Relaxed surfaces of Ba2Ge5N8 (Pmn21)

Miller indices refer to the conventional cell with roughly a = 6.0 Å, b = 7.2 Å, c = 9.8 Å. A slab's termination, or an adsorbate's site, needn't be the most stable one. Unless it was free, the lattice is the bulk crystal's, which may come from another functional.

A (010) slab (8 Ba, 20 Ge and 32 N atoms), relaxed in r2SCAN+rVV10:
60
Lattice="6.0524 0 0 0 9.8706 0 0 0 32.2183" pbc="T T F"
Ba 0 0.117 8.388
Ge 3.026 8.597 8.574
N 0 2.708 8.65
N 0 3.811 8.825
Ba 0 6.396 9.015
N 1.553 8.376 9.578
N 4.5 8.376 9.578
Ge 1.536 8.087 11.439
Ge 4.517 8.087 11.439
Ge 0 0.973 11.661
N 0 7.071 11.712
Ge 0 5.078 11.821
N 3.026 7.072 11.782
N 1.447 9.679 12.305
N 4.606 9.679 12.305
N 3.026 2.229 13.027
N 1.473 4.784 12.956
N 4.579 4.784 12.956
Ge 3.026 0.383 13.137
N 0 2.194 13.098
Ge 3.026 5.809 13.156
Ge 1.523 3.065 13.73
Ge 4.529 3.065 13.73
N 3.026 6.461 14.815
N 3.026 9.7 14.835
Ba 0 9.86 15.133
Ba 0 6.197 15.192
N 1.533 3.141 15.525
N 4.52 3.141 15.525
Ge 3.026 8.071 15.687
Ge 0 3.136 16.531
N 1.494 8.077 16.693
N 4.559 8.077 16.693
Ba 3.026 1.262 17.026
Ba 3.026 4.925 17.085
N 0 1.526 17.404
N 0 4.765 17.384
Ge 1.503 8 18.488
Ge 4.549 8 18.488
Ge 0 0.874 19.062
Ge 0 5.318 19.082
N 3.026 7.129 19.12
N 0 7.164 19.191
N 1.553 9.72 19.262
N 4.5 9.72 19.262
N 1.58 4.744 19.913
N 4.473 4.744 19.913
Ge 3.026 0.143 20.397
N 0 2.136 20.437
N 3.026 2.136 20.507
Ge 3.026 5.908 20.558
Ge 1.49 3.151 20.779
Ge 4.562 3.151 20.779
N 1.473 3.44 22.64
N 4.579 3.44 22.64
Ba 3.026 1.46 23.203
N 3.026 8.746 23.394
Ge 0 3.662 23.644
N 3.026 7.643 23.568
Ba 3.026 5.052 23.83

A (010) slab (8 Ba, 20 Ge and 32 N atoms), relaxed in r2SCAN+rVV10:
60
Lattice="6.0524 0 0 0 9.8706 0 0 0 29.4381" pbc="T T F"
Ge 0 3.223 7.785
Ba 3.026 0.668 8.123
Ba 3.026 5.591 8.185
N 2.265 8.056 8.265
N 3.788 8.056 8.265
N 0 1.589 8.597
N 0 4.762 8.769
Ge 1.566 8.073 9.999
Ge 4.487 8.073 9.999
Ge 0 1.058 10.316
Ge 0 5.296 10.484
N 0 7.214 10.518
N 1.507 9.833 10.654
N 4.546 9.833 10.654
N 3.026 7.282 10.806
N 1.503 4.852 11.522
N 4.549 4.852 11.522
N 3.026 2.283 11.628
Ge 3.026 0.422 11.68
N 0 2.25 11.73
Ge 3.026 5.874 11.939
Ge 1.522 3.144 12.323
Ge 4.531 3.144 12.323
N 3.026 9.639 13.337
N 3.026 6.373 13.648
Ba 0 9.767 13.639
Ba 0 6.169 13.906
N 1.535 3.279 14.115
N 4.518 3.279 14.115
Ge 3.026 8.069 14.333
Ge 0 3.133 15.105
N 1.491 8.215 15.323
N 4.561 8.215 15.323
Ba 3.026 1.234 15.532
N 0 1.438 15.79
Ba 3.026 4.832 15.799
N 0 4.703 16.101
Ge 1.505 8.08 17.115
Ge 4.548 8.08 17.115
Ge 0 0.939 17.499
N 3.026 7.186 17.708
Ge 0 5.357 17.758
N 0 7.219 17.81
N 1.523 9.787 17.916
N 4.529 9.787 17.916
N 0 2.346 18.632
N 1.519 4.898 18.784
N 4.533 4.898 18.784
N 3.026 2.279 18.92
Ge 3.026 0.361 18.954
Ge 3.026 5.993 19.123
Ge 1.461 3.137 19.44
Ge 4.592 3.137 19.44
N 3.026 9.697 20.67
N 3.026 6.524 20.841
N 0.762 3.121 21.173
N 5.291 3.121 21.173
Ba 0 0.656 21.253
Ba 0 5.603 21.315
Ge 3.026 8.158 21.654

A (100) slab (8 Ba, 20 Ge and 32 N atoms), relaxed in r2SCAN+rVV10 with the first 24 atoms held:
60
Lattice="7.2025 0 0 0 9.8706 0 0 0 27.9612" pbc="T T F"
Ba 6.196 0.034 12.467
N 3.128 2.674 12.467
Ba 6.327 3.636 12.467
Ge 3.009 4.555 12.467
N 1.319 5.105 12.467
Ge 0.383 6.697 12.467
N 4.222 7.62 12.467
N 1.185 8.339 12.467
Ge 2.877 8.881 12.467
N 3.219 0.104 13.966
N 0.608 1.688 13.952
Ge 2.401 1.8 13.962
N 3.984 5.04 13.995
N 6.595 6.623 14.009
Ge 4.802 6.736 14
N 5.883 0.17 15.494
Ge 6.819 1.762 15.494
N 2.981 2.684 15.494
N 6.017 3.403 15.494
Ge 4.326 3.946 15.494
Ba 1.007 4.97 15.494
N 4.074 7.609 15.494
Ba 0.875 8.571 15.494
Ge 4.193 9.49 15.494
N 0.64 2.277 7.838
N 2.955 0.037 8.05
Ge 2.244 1.611 8.098
Ge 6.791 1.719 9.279
N 5.896 0.148 9.448
Ba 0.999 4.781 9.355
Ge 4.193 9.41 9.352
N 2.943 2.75 9.474
N 3.91 7.61 9.47
N 6.034 3.382 9.645
Ba 0.991 8.582 9.591
Ge 4.374 3.748 9.807
N 0.613 1.6 10.849
Ge 4.784 6.828 10.825
N 3.968 5.073 10.95
N 6.606 6.573 10.867
N 3.27 0.124 11.015
Ge 2.395 1.744 11.012
N 3.932 5.059 16.946
Ge 4.808 6.679 16.949
N 3.235 0.138 17.012
N 0.597 1.638 17.094
Ge 2.418 1.893 17.136
N 6.589 6.535 17.112
Ge 2.828 8.683 18.154
N 1.169 8.317 18.316
Ba 6.212 3.647 18.37
N 3.293 2.675 18.491
N 1.306 5.083 18.513
N 4.26 7.685 18.487
Ge 3.009 4.475 18.61
Ba 6.204 9.716 18.606
Ge 0.412 6.655 18.682
N 4.247 4.972 19.912
Ge 4.958 6.546 19.863
N 6.563 7.212 20.123

A (010) slab (12 Ba, 30 Ge and 48 N atoms), relaxed in r2SCAN+rVV10 with the first 38 atoms held:
90
Lattice="6.0524 0 0 0 9.8706 0 0 0 36.6406" pbc="T T F"
Ba 0 6.235 13.844
N 1.541 3.247 14.111
N 4.511 3.247 14.111
Ge 3.026 8.109 14.336
Ge 0 3.174 15.102
N 1.485 8.182 15.327
N 4.567 8.182 15.327
Ba 3.026 1.299 15.594
Ba 3.026 4.901 15.726
N 0 1.532 15.905
N 0 4.766 16.038
Ge 1.494 8.07 17.12
Ge 4.558 8.07 17.12
Ge 0 0.989 17.596
Ge 0 5.316 17.728
N 3.026 7.186 17.7
N 0 7.197 17.847
N 1.498 9.766 17.938
N 4.554 9.766 17.938
N 1.528 4.831 18.703
N 4.524 4.831 18.703
N 3.026 2.261 18.793
Ge 3.026 0.381 18.912
N 0 2.251 18.941
Ge 3.026 5.925 19.045
Ge 1.532 3.135 19.521
Ge 4.52 3.135 19.521
N 3.026 9.701 20.602
N 3.026 6.467 20.736
Ba 0 9.836 20.915
Ba 0 6.235 21.047
N 1.541 3.247 21.314
N 4.511 3.247 21.314
Ge 3.026 8.109 21.538
Ge 0 3.174 22.305
N 1.485 8.182 22.529
N 4.567 8.182 22.529
Ba 3.026 1.299 22.797
Ge 0 3.218 7.782
Ba 3.026 0.712 8.139
Ba 3.026 5.637 8.134
N 2.264 8.097 8.244
N 3.788 8.097 8.244
N 0 1.588 8.604
N 0 4.766 8.751
Ge 1.565 8.088 9.979
Ge 4.488 8.088 9.979
Ge 0 1.059 10.324
Ge 0 5.301 10.467
N 0 7.221 10.488
N 1.508 9.836 10.667
N 4.545 9.836 10.667
N 3.026 7.275 10.757
N 1.498 4.862 11.518
N 4.554 4.862 11.518
N 3.026 2.295 11.609
Ge 3.026 0.433 11.692
N 0 2.264 11.723
Ge 3.026 5.888 11.91
Ge 1.523 3.152 12.314
Ge 4.529 3.152 12.314
N 3.026 9.689 13.367
N 3.026 6.427 13.603
Ba 0 9.858 13.718
Ba 3.026 4.922 22.922
N 0 1.492 23.037
N 0 4.754 23.273
Ge 1.503 8.088 24.326
Ge 4.55 8.088 24.326
Ge 0 0.953 24.731
Ge 0 5.368 24.948
N 3.026 7.199 24.918
N 0 7.23 25.031
N 1.528 9.797 25.123
N 4.525 9.797 25.123
N 0 2.34 25.883
N 1.519 4.901 25.974
N 4.534 4.901 25.974
Ge 3.026 0.366 26.174
N 3.026 2.285 26.152
Ge 3.026 5.994 26.316
Ge 1.462 3.153 26.662
Ge 4.591 3.153 26.662
N 3.026 9.702 27.889
N 3.026 6.524 28.036
N 0.762 3.162 28.397
N 5.291 3.162 28.397
Ba 0 0.702 28.507
Ba 0 5.647 28.501
Ge 3.026 8.153 28.859
